Relaxed structures: amorphous SiO2/HfO2 with an oxide layer of 75% Cs and 25% Al

Each slab has the added oxide between SiO2 below and HfO2 above. Learned potentials melted, quenched and relaxed it. DFT then relaxed only its middle, for up to 12 steps.

A slab (Al2Cs6Hf24O102Si24), relaxed in r2SCAN:
158
Lattice="10.5 0 0 0 10.5 0 0 0 31" pbc="T T F"
O 4.485 0.013 5.255
O 4.401 7.62 5.318
O 4.502 2.638 5.801
O 2.312 8.982 5.895
Si 3.951 9.093 5.854
O 3.802 5.15 5.997
Si 5.057 1.201 6.252
O 6.688 1.162 6.417
O 2.048 3.235 6.629
Si 3.596 3.694 6.646
Si 4.222 6.594 6.598
O 0.42 6.954 7.032
Si 1.615 8.083 7.104
O 8.996 0.065 7.304
O 10.227 4.294 7.255
O 5.656 6.439 7.341
O 4.698 9.013 7.318
O 8.428 6.353 7.53
O 2.917 7.122 7.513
Si 7.608 0.792 7.733
Si 0.862 3.185 7.729
O 4.47 0.941 7.769
Si 9.959 5.845 7.771
O 0.477 1.61 7.912
O 0.916 9.347 7.905
Si 10.395 0.1 8.166
O 4.059 3.789 8.193
Si 6.963 6.134 8.233
O 6.933 4.547 8.523
Si 5.059 10.08 8.465
O 8.03 2.126 8.604
O 6.671 10.283 8.632
O 1.39 3.783 9.156
Si 7.091 3.229 9.416
O 10.246 5.783 9.386
O 6.792 7.135 9.462
Si 4.11 2.917 9.597
O 5.721 2.464 9.72
O 10.064 10.368 9.787
O 3.12 1.772 9.897
O 4.474 9.719 9.893
Si 1.059 5.071 10.055
O 2.199 6.217 10.156
O 8.831 8.215 10.673
O 4.069 4.093 10.807
O 1.089 8.456 10.827
O 7.664 3.735 10.899
Si 7.369 7.587 10.88
Si 10.125 9.169 10.931
Si 2.208 7.383 11.294
Si 4.757 9.154 11.36
O 3.713 7.93 11.509
O 6.306 8.647 11.512
O 0.845 4.505 11.574
O 7.309 6.278 11.812
Cs 1.393 1.494 11.898
Cs 7.671 0.933 12.182
Si 7.291 4.714 12.168
Si 4.29 3.797 12.364
O 9.992 9.745 12.427
O 4.578 10.214 12.539
O 4.207 2.244 12.735
O 1.845 6.638 12.684
O 5.792 4.374 12.786
Si 1.549 5.084 12.944
O 3.034 4.444 13.223
O 8.43 4.552 13.319
O 9.733 7.014 13.389
Si 4.589 0.944 13.645
O 2.006 8.881 13.873
O 0.45 4.816 14.115
Si 9.468 5.616 14.111
Hf 10.432 8.778 14.232
O 5.954 1.165 14.371
Cs 4.71 7.254 14.531
O 3.33 0.623 14.643
Si 2.26 9.947 15.069
O 0.746 0.015 15.217
O 8.718 8.921 15.286
O 8.818 5.829 15.573
Cs 6.481 4.034 16.121
O 0.416 7.718 16.121
Cs 10.231 2.369 16.247
O 2.831 9.128 16.359
O 3.001 6.221 16.644
Hf 8.849 7.583 16.66
Cs 5.478 0.053 16.89
Al 2.004 7.649 16.913
O 6.956 7.698 17.364
O 8.967 0.288 18.326
O 1.484 4.197 18.384
O 4.785 4.596 18.463
Hf 2.966 5.417 18.471
O 6.878 2.358 18.553
O 9.146 5.065 18.59
O 9.554 8.066 18.629
O 2.032 7.3 18.721
O 3.838 1.758 18.851
Al 6.277 7.983 18.937
O 0.586 1.684 19.031
O 1.952 9.968 19.279
Hf 10.372 9.889 19.414
Hf 5.264 2.967 19.533
Hf 10.411 3.723 19.518
O 6.614 9.668 19.491
O 4.623 7.871 19.691
Hf 7.879 1.08 19.752
O 6.929 6.6 19.894
Hf 8.963 6.573 19.861
Hf 2.286 1.378 20.03
Hf 2.548 8.342 20.406
O 9.117 2.473 20.689
O 3.335 5.288 20.695
O 6.084 1.396 20.886
O 10.192 5.333 20.865
O 9.083 10.182 20.929
O 1.245 3.24 21.042
O 0.599 8.435 20.97
O 5.751 4.094 21.139
Hf 5.233 6.09 21.063
Hf 5.48 9.854 21.145
O 3.492 10.123 21.431
O 3.667 2.352 21.48
O 1.098 0.654 21.639
O 8.83 7.335 21.89
O 6.084 8.176 21.918
O 3.224 7.521 22.164
Hf 10.392 2.199 22.388
Hf 2.64 4.02 22.361
Hf 5.305 2.297 22.749
Hf 9.949 9.206 22.666
O 6.11 0.158 22.925
Hf 10.06 5.793 22.859
O 5.968 5.92 22.889
O 1.565 5.529 23.07
Hf 2.469 0.437 23.305
O 9.617 0.694 23.448
O 9.659 3.862 23.351
Hf 7.331 7.481 23.387
O 1.716 2.366 23.477
O 7.138 2.569 23.643
O 4.351 3.989 23.579
O 1.183 9.492 23.609
O 0.097 7.403 23.857
Hf 2.188 7.561 23.86
O 8.273 9.16 24.004
O 4.185 1.18 24.129
O 8.394 5.902 24.093
Hf 5.225 9.745 24.542
Hf 7.907 0.818 24.563
Hf 4.992 5.703 24.602
O 3.305 9.294 24.561
O 5.79 7.773 24.713
Hf 8.031 3.945 24.778
O 3.238 6.434 25.105
O 6.377 4.704 25.576
O 6.465 0.126 25.733
O 8.629 2.29 25.682

A slab (Al2Cs6Hf24O102Si24), relaxed in r2SCAN:
158
Lattice="10.5 0 0 0 10.5 0 0 0 30" pbc="T T F"
O 0.985 2.749 5.223
O 1.237 5.369 5.35
O 4.037 5.784 5.421
O 2.121 0.061 5.597
O 10.129 0.573 5.598
O 2.299 7.861 5.575
O 9.185 4.072 5.806
Si 1.067 1.28 5.932
Si 0.334 4.105 5.92
O 6.572 4.59 5.909
Si 2.515 6.272 5.898
O 8.583 8.67 5.902
O 7.373 2.01 5.985
O 6.233 7.219 5.969
Si 5.492 5.781 6.235
Si 7.741 3.559 6.437
O 6.373 9.893 6.442
Si 1.964 9.177 6.472
Si 9.562 9.841 6.51
Si 7.108 8.425 6.601
Si 7.122 0.737 7
O 0.416 9.106 7.022
O 8.574 0.166 7.527
O 1.441 1.63 7.501
O 0.587 4.054 7.521
O 2.531 6.176 7.515
O 5.068 5.57 7.795
O 2.905 9.26 7.798
O 7.752 3.458 8.092
O 3.155 3.699 8.066
Si 1.657 3.068 8.237
O 7.347 8.009 8.161
O 6.284 1.317 8.257
Si 3.575 5.255 8.35
Si 6.993 2.496 9.147
Si 2.446 9.392 9.403
Si 7.569 8.075 9.749
O 0.951 8.76 9.733
O 1.357 3.197 9.804
O 8.739 9.221 9.843
O 3.623 5.52 9.909
O 6.04 3.478 10.024
O 2.434 0.378 10.079
O 3.54 8.546 10.232
O 7.923 1.745 10.251
O 6.062 8.191 10.347
Si 10.165 9.288 10.619
O 8.178 6.866 10.685
O 0.049 0.285 11.095
Si 4.719 8.195 11.252
Si 1.285 3.49 11.381
Si 1.632 0.554 11.547
Si 3.728 5.337 11.486
Si 6.195 3.58 11.644
O 10.267 3.884 11.725
Si 7.619 1.306 11.793
O 2.282 4.71 11.926
O 9.91 8.342 11.935
O 4.163 6.814 12.012
O 7.429 10.253 12.016
O 1.769 2.116 12.077
O 4.88 4.38 12.119
O 6.191 2.05 12.216
O 7.611 4.182 12.194
Si 8.668 7.29 12.205
O 5.08 9.14 12.517
O 8.771 1.921 12.741
O 2.107 10.082 12.673
Si 9.06 3.535 12.751
O 7.409 7.948 13.022
Si 6.603 9.384 13.137
O 9.258 6.171 13.151
Cs 1.601 7.605 13.663
O 9.47 3.85 14.265
Cs 3.773 0.852 14.644
O 6.515 9.997 14.572
Al 9.249 5.514 14.78
Cs 5.67 7.166 15.73
O 10.295 6.514 15.802
Cs 6.702 2.891 15.861
O 7.995 5.447 15.994
Cs 9.078 10.243 16.096
Cs 2.28 4.889 16.25
O 4.096 2.857 16.952
Al 8.983 6.531 17.017
O 7.878 7.872 17.202
O 9.692 6.479 18.662
Hf 4.099 2.734 18.844
O 2.151 3.942 18.808
O 6.066 3.973 18.797
O 5.685 9.22 18.824
O 9.343 1.378 18.885
O 2.25 1.454 18.886
O 5.949 1.479 18.874
O 9.336 3.866 18.871
O 2.39 6.684 18.902
O 5.71 6.737 18.908
O 2.354 9.167 18.852
O 9.431 9.051 18.964
Hf 7.405 8.093 19.128
Hf 0.574 2.723 19.34
Hf 0.666 8.013 19.343
Hf 7.62 2.759 19.378
Hf 4.049 8.006 19.388
Hf 5.86 5.303 20.348
Hf 9.352 0.026 20.414
Hf 2.375 0.132 20.407
Hf 5.783 0.154 20.391
O 4.108 4.227 20.388
Hf 2.357 5.276 20.381
Hf 9.367 5.322 20.392
O 7.539 9.533 20.569
O 7.688 6.735 20.695
O 0.651 9.457 20.74
O 4.089 1.456 20.8
O 0.573 4.18 20.75
O 7.636 4.208 20.776
O 4.071 9.435 20.767
O 0.583 1.461 20.896
O 7.605 1.482 20.915
O 0.571 6.721 20.874
O 4.071 6.699 20.916
O 2.343 0.315 22.542
O 5.852 0.318 22.539
O 9.353 0.318 22.535
O 2.341 5.567 22.543
O 5.85 5.572 22.539
O 9.347 5.571 22.546
O 2.345 2.839 22.741
O 5.848 2.843 22.732
O 9.346 2.845 22.733
O 2.356 8.092 22.738
O 5.855 8.095 22.73
O 9.358 8.093 22.738
Hf 0.594 1.725 23.025
Hf 4.098 1.727 23.027
Hf 7.6 1.727 23.021
Hf 0.604 6.976 23.032
Hf 4.104 6.978 23.025
Hf 7.604 6.978 23.026
Hf 2.346 4.31 24.127
Hf 5.849 4.312 24.121
Hf 9.347 4.311 24.127
Hf 2.356 9.561 24.127
Hf 5.857 9.56 24.122
Hf 9.357 9.563 24.122
O 0.599 0.35 24.496
O 4.101 0.352 24.495
O 7.609 0.352 24.49
O 7.596 3.161 24.549
O 0.598 5.6 24.504
O 4.097 5.602 24.493
O 7.595 5.604 24.499
O 0.592 3.159 24.553
O 4.1 3.163 24.552
O 0.609 8.408 24.559
O 4.111 8.411 24.553
O 7.604 8.411 24.551

A slab (Al2Cs6Hf24O102Si24), relaxed in r2SCAN:
158
Lattice="10.5 0 0 0 10.5 0 0 0 30" pbc="T T F"
O 3.092 10.142 5.235
O 5.09 1.649 5.252
O 2.459 2.173 5.268
O 7.808 2.2 5.517
O 2.63 7.328 5.542
Si 3.602 1.123 5.737
O 10.441 2.784 5.832
O 6.095 4.151 5.779
O 2.141 4.635 5.925
O 9.418 0.23 5.995
Si 6.279 2.517 5.969
O 0.182 6.115 5.987
Si 3.26 8.761 6.085
Si 1.507 3.139 6.164
Si 9.194 1.832 6.294
Si 1.749 6.162 6.318
O 4.846 8.746 6.308
O 8.343 5.433 6.424
O 9.32 8.074 6.552
O 6.265 6.781 6.724
Si 6.777 5.261 6.769
O 7.219 9.412 6.847
Si 9.443 6.507 6.923
Si 8.832 9.543 6.948
Si 6.088 8.315 7.215
O 3.617 1.126 7.368
O 6.202 2.205 7.568
O 2.619 8.9 7.563
O 1.699 2.822 7.759
O 8.988 1.961 7.918
O 1.749 6.509 7.925
O 6.53 4.688 8.269
Si 3.077 2.262 8.395
O 9.324 9.931 8.447
O 4.138 3.494 8.495
Si 5.746 3.326 8.646
O 9.465 6.393 8.555
Si 2.61 7.685 8.637
O 5.972 8.357 8.847
O 3.969 6.852 8.951
Si 9.195 0.887 9.132
O 2.954 1.614 9.854
Si 5.144 7.43 9.906
O 2.183 8.524 9.944
O 0.015 1.333 9.972
O 6.102 2.848 10.128
O 8.015 0.756 10.248
Si 9.535 6.609 10.159
O 6.001 6.234 10.515
O 9.322 8.139 10.633
O 8.491 5.503 10.842
O 0.458 6.527 10.991
O 4.436 8.151 11.184
Si 3.117 1.409 11.438
Si 2.934 8.782 11.379
Si 0.28 0.868 11.506
Si 7.071 5.747 11.612
O 0.442 9.798 11.591
Si 5.896 2.837 11.718
Si 0.221 8.117 11.742
O 3.339 10.336 11.737
Si 7.99 0.632 11.871
O 4.311 2.397 12.012
O 1.604 1.704 12.065
O 6.429 4.324 12.233
O 9.448 1.264 12.393
O 6.829 1.676 12.377
O 1.897 8.076 12.4
O 7.775 9.651 12.464
O 7.314 6.91 12.712
O 9.801 7.914 13.119
Cs 10.485 4.482 13.162
Si 8.171 8.237 13.313
O 7.84 8.423 14.828
Cs 1.292 1.19 15.318
Cs 4.732 8.324 15.321
Cs 7.732 0.772 15.542
O 4.892 0.778 15.763
O 0.001 3.635 15.841
Cs 10.488 7.646 16.188
Cs 5.007 4.321 16.322
O 2.978 6.467 17.011
O 2.897 2.383 17.352
Hf 4.163 0.876 17.473
O 8.089 2.872 17.461
Hf 9.8 3.823 17.565
O 8.878 5.691 17.611
O 3.2 9.704 17.785
O 7.491 0.384 18.485
O 0.33 2.08 18.675
Hf 2.592 6.229 18.796
O 0.986 4.711 18.867
O 5.341 1.635 18.965
O 3.602 4.462 19.027
O 6.337 4.523 19.008
Hf 7.387 2.29 19.226
Hf 2.289 2.908 19.191
Hf 7.806 5.928 19.23
O 7.052 7.977 19.203
O 1.631 8.099 19.184
Al 2.634 9.629 19.492
Al 7.769 9.636 19.618
O 2.737 0.959 19.693
O 8.804 4.112 19.793
O 9.507 9.523 19.939
O 4.194 6.659 20.034
Hf 0.004 1.043 20.429
O 9.374 6.555 20.402
O 8.716 1.563 20.537
Hf 5.048 4.545 20.529
O 4.149 9.548 20.457
Hf 5.52 8.026 20.633
Hf 0.227 8.061 20.631
Hf 10.462 4.733 20.677
Hf 4.606 1.201 20.782
O 3.68 2.945 20.928
O 0.984 2.882 21.032
O 1.331 9.824 21.046
O 6.264 2.771 21.058
O 6.503 6.182 21.113
O 1.333 6.263 21.097
O 6.698 9.774 21.073
O 5.338 1.049 22.735
O 0.089 1.054 22.723
O 0.084 4.55 22.723
O 5.334 4.544 22.737
O 5.335 8.04 22.736
O 0.086 8.051 22.725
O 2.618 1.049 22.919
O 7.866 1.047 22.928
O 7.861 4.544 22.936
O 2.614 4.553 22.921
O 7.864 8.046 22.931
O 2.615 8.051 22.921
Hf 1.5 2.8 23.202
Hf 6.749 2.794 23.223
Hf 1.499 6.301 23.204
Hf 6.749 6.295 23.223
Hf 1.5 9.801 23.205
Hf 6.752 9.796 23.218
Hf 4.084 1.047 24.315
Hf 9.341 1.048 24.314
Hf 4.082 4.548 24.317
Hf 9.341 4.545 24.315
Hf 4.083 8.047 24.317
Hf 9.339 8.047 24.315
O 0.136 2.8 24.68
O 2.937 2.8 24.732
O 5.379 2.794 24.695
O 8.194 2.794 24.748
O 0.135 6.298 24.681
O 2.937 6.301 24.736
O 5.38 6.293 24.695
O 8.195 6.298 24.745
O 0.135 9.803 24.68
O 2.936 9.799 24.739
O 5.379 9.797 24.686
O 8.193 9.799 24.745

A slab (Al2Cs6Hf24O102Si24), relaxed in r2SCAN:
158
Lattice="10.5 0 0 0 10.5 0 0 0 30" pbc="T T F"
O 4.387 8.602 5.207
O 2.157 7.042 5.347
O 7.006 9.18 5.372
O 1.742 9.541 5.425
O 4.971 0.527 5.617
O 9.665 8.575 5.635
Si 2.89 8.423 5.783
Si 5.517 9.542 5.924
O 10.315 5.756 6.027
O 5.868 2.868 6.062
O 2.182 4.626 6.087
O 7.888 6.806 6.131
O 10.125 0.453 6.155
O 8.047 4.34 6.231
Si 8.16 8.385 6.206
Si 0.329 9.527 6.245
Si 1.388 6 6.324
O 3.144 2.26 6.37
Si 4.702 1.822 6.529
O 0.4 2.81 6.545
Si 8.85 5.644 6.696
Si 1.938 3.24 6.85
Si 7.188 3.207 6.954
Si 9.874 1.693 7.127
O 8.286 2.009 7.109
O 3.113 8.473 7.4
O 5.635 9.435 7.537
O 8.072 8.752 7.8
O 0.643 9.047 7.783
O 1.496 6.551 7.856
O 4.987 1.571 8.121
O 8.966 5.626 8.319
Si 1.843 8.073 8.324
O 1.97 3.516 8.435
O 6.578 3.609 8.423
O 10.328 1.296 8.611
Si 6.776 9.222 8.664
Si 5.498 2.68 9.188
O 7.301 0.043 9.485
O 4.157 3.394 9.747
Si 2.6 2.942 9.773
O 2.385 8.044 9.786
O 6.09 8.303 9.845
Si 0.599 0.858 9.948
O 2.171 1.361 9.857
Si 9.244 5.913 9.97
O 0.543 9.779 10.153
O 9.638 7.542 10.275
O 0.238 5.277 10.403
O 6.08 2.075 10.556
Si 6.817 0.682 10.894
O 8.132 5.34 10.886
O 2.03 3.548 11.144
Si 10.399 8.661 11.14
O 10.446 1.44 11.314
Si 2.586 7.637 11.314
Si 5.624 8.536 11.432
Si 1.363 4.986 11.475
O 2.638 6.022 11.451
O 5.752 10.194 11.614
O 3.982 8.319 11.709
O 7.947 1.085 11.952
O 1.196 8.123 12.022
Cs 5.684 5.022 12.136
O 9.489 9.531 12.164
Si 9.47 0.677 12.403
O 6.395 7.76 12.537
Cs 3.217 1.027 12.801
O 0.911 4.908 13.051
O 9.739 1.074 13.886
Cs 8.789 3.824 14.142
O 3.03 3.828 14.34
Si 1.954 5.037 14.311
Cs 7.293 9.537 14.514
O 2.363 6.572 14.609
O 2.554 1.169 15.486
O 6.14 1.446 15.784
O 1.293 4.742 15.831
O 6.177 4.201 16.089
Hf 2.564 2.87 16.161
Cs 0.158 10.37 16.226
Al 2.061 6.35 16.361
Si 6.019 2.671 16.739
Cs 4.167 9.61 16.896
O 3.691 6.22 16.983
O 4.345 2.822 17.318
Hf 5.486 5.629 17.268
O 1.024 7.316 17.336
O 1.046 2.488 17.471
O 6.718 7.092 17.619
O 6.917 2.703 18.097
O 5.375 4.761 19.041
O 9.287 9.21 19.026
O 1.935 9.327 19.021
O 6.174 9.399 19.046
O 9.245 6.597 19.099
Hf 0.456 7.934 19.087
O 2.373 4.262 19.189
Hf 7.592 7.968 19.197
Hf 0.816 2.84 19.351
Hf 4.138 3 19.403
O 9.324 3.61 19.351
Al 7.679 2.802 19.657
O 2.659 1.699 19.77
O 5.403 1.772 20.159
O 0.306 1.14 20.311
O 7.878 1.21 20.371
O 0.781 6.558 20.52
Hf 9.294 5.252 20.578
Hf 2.19 10.4 20.609
O 3.988 6.631 20.743
O 7.297 6.612 20.663
Hf 9.311 10.392 20.737
Hf 5.928 10.456 20.663
Hf 2.386 5.453 20.807
Hf 5.634 5.575 20.86
O 7.465 4.022 21.036
O 4.055 9.704 21.126
O 4.079 4.025 21.231
O 0.575 4.084 21.182
O 0.517 9.201 21.216
O 7.604 9.211 21.211
O 2.295 5.185 22.847
O 5.797 5.182 22.847
O 9.294 5.184 22.846
O 2.302 10.431 22.843
O 5.796 10.434 22.845
O 9.303 10.436 22.842
O 2.298 2.657 23.033
O 5.793 2.656 23.038
O 9.295 2.659 23.04
O 2.296 7.906 23.043
O 5.8 7.904 23.035
O 9.292 7.908 23.041
Hf 0.546 3.774 23.326
Hf 4.045 3.776 23.328
Hf 7.544 3.774 23.328
Hf 0.545 9.022 23.326
Hf 4.048 9.022 23.327
Hf 7.545 9.024 23.326
Hf 2.298 1.186 24.424
Hf 5.794 1.189 24.429
Hf 9.297 1.187 24.426
Hf 2.293 6.436 24.433
Hf 5.796 6.438 24.43
Hf 9.291 6.436 24.431
O 0.55 2.332 24.849
O 0.543 5.14 24.802
O 4.042 5.144 24.803
O 7.543 5.144 24.802
O 0.55 10.391 24.797
O 4.049 10.393 24.799
O 7.55 10.397 24.794
O 4.043 2.337 24.856
O 7.543 2.337 24.855
O 0.539 7.583 24.855
O 4.048 7.585 24.854
O 7.542 7.588 24.861

A slab (Al2Cs6Hf24O102Si24), relaxed in r2SCAN:
158
Lattice="10.5 0 0 0 10.5 0 0 0 30" pbc="T T F"
O 1.002 2.716 5.408
O 2.278 7.878 5.43
O 2.104 0.169 5.471
O 9.487 4.816 5.525
O 1.642 5.239 5.537
O 3.65 2.209 5.673
O 10.461 9.365 5.733
Si 2.14 1.703 6.023
Si 0.465 4.179 5.95
Si 1.547 9.244 6.012
O 4.192 6.049 6.115
Si 2.596 6.413 6.135
O 9.032 7.354 6.116
O 7.857 9.764 6.079
O 6.905 5.936 6.173
O 5.622 3.816 6.272
O 6.033 1.217 6.445
Si 8.516 5.862 6.386
Si 9.152 8.893 6.544
Si 4.952 2.414 6.621
Si 5.515 5.344 6.788
Si 6.982 0.121 7.147
O 0.287 3.91 7.54
O 1.738 9.137 7.615
O 2.01 1.713 7.659
O 2.138 6.531 7.69
O 8.753 5.523 7.95
O 6.092 9.52 7.977
O 8.085 0.843 8.131
O 4.447 2.524 8.171
O 9.304 9.105 8.18
O 5.449 5.414 8.424
O 3.814 0.083 8.539
Si 2.284 7.912 8.512
Si 9.769 4.477 8.641
Si 3.244 1.565 8.701
O 3.886 8.082 8.761
Si 4.805 9.402 8.948
Si 8.993 10.379 9.164
O 8.782 3.607 9.554
O 2.888 5.054 9.566
O 0.204 5.342 9.632
Si 4.488 5.267 9.747
O 1.64 7.479 9.934
O 10.247 0.64 9.97
Si 1.6 5.837 10.22
O 3.018 1.804 10.262
O 8.216 9.559 10.372
O 5.081 3.991 10.515
O 5.338 9.436 10.456
O 4.571 6.516 10.814
O 7.525 1.412 10.889
Al 8.246 2.972 11.09
Cs 8.629 6.682 11.484
Si 7.944 0.078 11.626
Si 10.476 1.205 11.562
Si 3.193 1.437 11.825
O 9.855 2.655 11.793
O 1.533 5.521 11.78
Si 5.357 3.783 12.093
Si 5.265 9.533 12.056
O 1.562 1.161 12.166
O 6.956 3.59 12.197
O 3.981 0.05 12.309
O 9.411 0.199 12.408
Si 4.424 6.631 12.44
O 4.174 2.612 12.492
O 6.729 10.063 12.587
O 5.205 8.057 12.738
O 4.995 5.168 12.941
O 0.464 7.61 13.131
Si 1.456 6.392 13.184
O 3.052 6.914 13.224
O 1.238 5.366 14.398
Cs 1.757 9.742 14.814
Cs 8.91 8.556 14.913
O 8.801 5.204 15.353
Cs 8.352 1.931 15.519
Cs 3.166 3.062 15.611
Al 0.028 5.29 15.693
O 6.466 7.109 16.331
O 0.453 3.767 16.487
Cs 3.506 6.828 16.522
O 6.263 3.856 16.586
O 0.194 6.784 16.623
O 10.293 0.086 16.721
O 6.131 9.836 16.663
Hf 7.457 5.349 16.793
Si 6.699 8.416 17.268
O 8.235 8.284 17.826
O 3.836 4.609 18.129
O 4.29 1.793 18.233
O 1.595 1.806 18.314
O 6.825 1.712 18.41
Hf 0.416 3.568 18.419
O 9.14 4.959 18.375
Hf 0.212 0.228 18.547
Hf 5.502 0.178 18.525
O 1.204 8.78 18.502
Hf 5.451 3.531 18.602
O 1.36 5.386 18.612
O 6.515 5.353 18.632
Hf 0.163 6.99 18.597
O 5.976 8.596 18.736
O 9.607 2.145 18.993
O 3.708 7.067 19.586
O 9.066 10.242 19.702
O 3.86 10.278 19.654
Hf 2.882 1.754 19.906
Hf 2.963 5.209 19.892
Hf 7.754 8.618 19.922
Hf 8.013 1.566 19.993
Hf 7.896 5.418 20.021
O 9.161 7.099 19.954
Hf 2.621 8.649 20.028
O 4.167 3.428 20.293
O 1.518 3.462 20.339
O 6.61 0.001 20.375
O 1.469 0.111 20.442
O 7.041 3.464 20.36
O 1.331 7.047 20.499
O 6.729 6.966 20.574
O 2.648 1.741 22.098
O 7.895 1.737 22.086
O 2.651 5.239 22.105
O 7.898 5.244 22.089
O 2.648 8.734 22.098
O 7.896 8.736 22.093
O 0.124 1.739 22.288
O 5.368 1.729 22.287
O 0.125 5.236 22.292
O 5.374 5.232 22.295
O 0.123 8.737 22.286
O 5.372 8.73 22.293
Hf 1.242 3.487 22.587
Hf 6.485 3.481 22.57
Hf 1.242 6.987 22.583
Hf 6.491 6.982 22.581
Hf 1.239 10.486 22.578
Hf 6.486 10.482 22.576
Hf 3.904 1.729 23.683
Hf 9.151 1.736 23.672
Hf 3.907 5.229 23.688
Hf 9.152 5.236 23.675
Hf 3.904 8.728 23.684
Hf 9.155 8.736 23.675
O 7.86 3.488 24.038
O 2.612 10.486 24.05
O 7.86 10.492 24.044
O 2.612 3.481 24.062
O 5.056 3.476 24.106
O 10.3 3.485 24.108
O 2.612 6.988 24.06
O 5.056 6.978 24.111
O 7.861 6.987 24.054
O 10.301 6.988 24.102
O 5.055 10.479 24.108
O 10.301 10.486 24.101

A slab (Al2Cs6Hf24O102Si24), relaxed in r2SCAN:
158
Lattice="10.5 0 0 0 10.5 0 0 0 30" pbc="T T F"
O 3.56 4.599 5.182
O 1.228 3.155 5.385
O 6.222 5.467 5.436
O 5.62 2.829 5.508
O 1.014 5.761 5.534
O 0.452 0.403 5.779
Si 5.069 4.354 5.828
Si 2.032 4.522 5.833
O 8.871 6.285 5.849
O 6.392 0.08 5.893
O 6.923 8.059 5.957
O 0.21 8.219 6.039
Si 7.275 6.494 6.191
Si 0.953 1.858 6.346
Si 10.4 6.647 6.336
Si 6.131 1.59 6.46
Si 10.399 9.663 6.712
Si 7.186 9.444 6.772
O 8.786 9.761 6.882
O 2.431 1.623 6.955
O 7.603 1.926 7.019
O 10.278 2.245 7.4
O 4.848 4.446 7.435
O 2.263 4.556 7.445
O 5.017 1.381 7.613
O 8.531 4.134 7.775
O 7.056 6.276 7.782
Si 8.781 2.547 7.907
O 0.083 6.417 7.946
Si 3.51 1.493 8.147
O 0.661 9.747 8.157
O 6.623 9.384 8.307
Si 3.548 4.322 8.404
Si 7.683 5.137 8.713
O 3.064 0.186 8.956
O 3.448 2.837 9.052
O 8.596 2.039 9.425
Si 1.568 10.238 9.39
Si 10.422 5.847 9.487
O 6.544 4.396 9.589
O 3.643 5.324 9.662
O 8.771 5.698 9.738
O 0.768 4.628 9.929
Si 6.556 9.335 9.915
O 0.822 0.987 10.114
O 7.43 8.063 10.444
O 0.1 7.149 10.52
O 5.053 9.024 10.503
O 1.852 9.123 10.527
O 7.032 0.257 10.6
Si 8.012 1.547 10.828
Si 6.54 4.261 11.19
Si 3.734 5.22 11.263
Si 0.381 1.301 11.636
O 7.217 2.807 11.562
O 4.991 4.229 11.677
O 4.027 6.75 11.712
O 9.259 1.07 11.768
O 7.114 5.633 11.869
Si 7.41 7.243 11.853
Si 4.658 8.219 11.862
O 0.701 2.787 12.1
Si 10.375 7.019 12.097
Si 1.871 9.234 12.133
O 2.587 4.638 12.216
O 8.852 7.48 12.549
O 1.234 0.196 12.553
O 0.1 5.512 12.623
O 6.107 7.963 12.646
O 3.463 9.092 12.622
Si 1.096 4.232 12.735
O 0.963 8.059 12.791
Cs 4.344 1.907 13.499
O 1.155 3.929 14.33
Cs 8.336 9.819 14.774
Cs 5.893 5.29 14.998
O 8.914 5.303 15.257
Hf 10.184 3.982 15.746
Cs 2.119 7.046 15.713
O 6.035 2.592 15.752
O 9.163 2.396 16.09
O 10.008 7.96 16.239
O 7.117 7.376 16.675
Hf 8.935 6.582 16.879
O 7.324 0.352 17.14
Cs 4.169 0.512 17.095
Hf 7.344 2.403 17.107
O 0.277 5.117 17.258
O 4.414 6.47 17.42
Cs 0.382 10.441 17.593
O 7.684 4.409 17.81
Al 5.802 7.525 17.773
O 5.709 9.076 18.639
O 2.31 1.596 18.672
O 6.153 1.873 18.915
O 9.293 6.656 18.949
O 8.918 1.21 18.986
O 2.194 6.863 19.025
Hf 7.191 0.153 19.119
Hf 0.618 5.398 19.296
Hf 3.985 5.599 19.26
O 5.97 6.654 19.326
O 2.373 4.306 19.661
Hf 7.303 5.036 19.675
O 9.922 3.978 19.857
O 5.311 4.204 19.858
O 0.422 8.978 20.3
Hf 2.378 2.328 20.374
O 7.602 8.985 20.396
Hf 9.207 2.289 20.609
Hf 9.263 7.861 20.643
Hf 2.156 8.072 20.648
Hf 5.575 8.197 20.644
O 3.841 9.139 20.586
Al 5.879 2.511 20.697
O 7.485 3.502 20.822
O 4.202 1.721 21.001
O 4.035 6.621 21.01
O 7.35 1.111 21.081
O 0.576 1.534 21.061
O 7.763 6.421 21.13
O 0.522 6.492 21.067
O 2.294 2.495 22.715
O 5.796 2.499 22.712
O 9.288 2.501 22.716
O 2.31 7.744 22.708
O 5.803 7.748 22.708
O 9.296 7.749 22.715
O 2.302 5.217 22.908
O 5.802 5.22 22.91
O 9.302 5.223 22.918
O 2.299 10.469 22.904
O 5.802 10.472 22.903
O 9.3 10.471 22.907
Hf 0.549 1.085 23.197
Hf 4.05 1.086 23.193
Hf 7.55 1.091 23.195
Hf 0.554 6.332 23.198
Hf 4.054 6.335 23.194
Hf 7.55 6.338 23.2
Hf 2.3 3.749 24.3
Hf 5.799 3.749 24.3
Hf 9.297 3.75 24.305
Hf 2.304 8.997 24.293
Hf 5.803 9 24.293
Hf 9.301 9.002 24.298
O 0.544 2.453 24.671
O 4.049 2.455 24.667
O 7.543 2.457 24.673
O 0.554 4.895 24.73
O 4.048 4.898 24.726
O 7.549 4.9 24.73
O 0.559 7.703 24.665
O 4.058 7.706 24.666
O 7.547 7.708 24.672
O 0.552 10.144 24.724
O 4.051 10.148 24.718
O 7.553 10.151 24.721
